Relaxed surfaces of Li5Ta6Se12 (P-31m)

Miller indices refer to the conventional cell with roughly a = 6.0 Å, c = 13.6 Å. A slab's termination, or an adsorbate's site, needn't be the most stable one. Unless it was free, the lattice is the bulk crystal's, which may come from another functional.

A (0001) slab (5 Li, 12 Se and 6 Ta atoms), relaxed in r2SCAN with the first 12 atoms held:
23
Lattice="6.0547 0 0 -3.0274 5.2436 0 0 0 26.7324" pbc="T T F"
Ta 0 0 10.844
Ta 3.027 1.748 10.842
Ta 0 3.496 10.842
Se 4.036 0 12.503
Se 1.01 1.749 12.503
Se -2.018 3.495 12.503
Li 0 0 14.24
Li 3.027 1.748 14.24
Li 0 3.496 14.24
Se 2.019 0 15.977
Se -1.01 1.749 15.977
Se 2.018 3.495 15.977
Li 3.027 1.748 7.81
Li 0 3.496 7.81
Se 4.067 0 9.175
Se 0.994 1.722 9.175
Se -2.033 3.522 9.175
Ta 0 0 17.65
Ta 3.027 1.748 17.65
Ta 0 3.496 17.65
Se 2.018 0 19.271
Se -1.009 1.748 19.271
Se 2.018 3.496 19.271
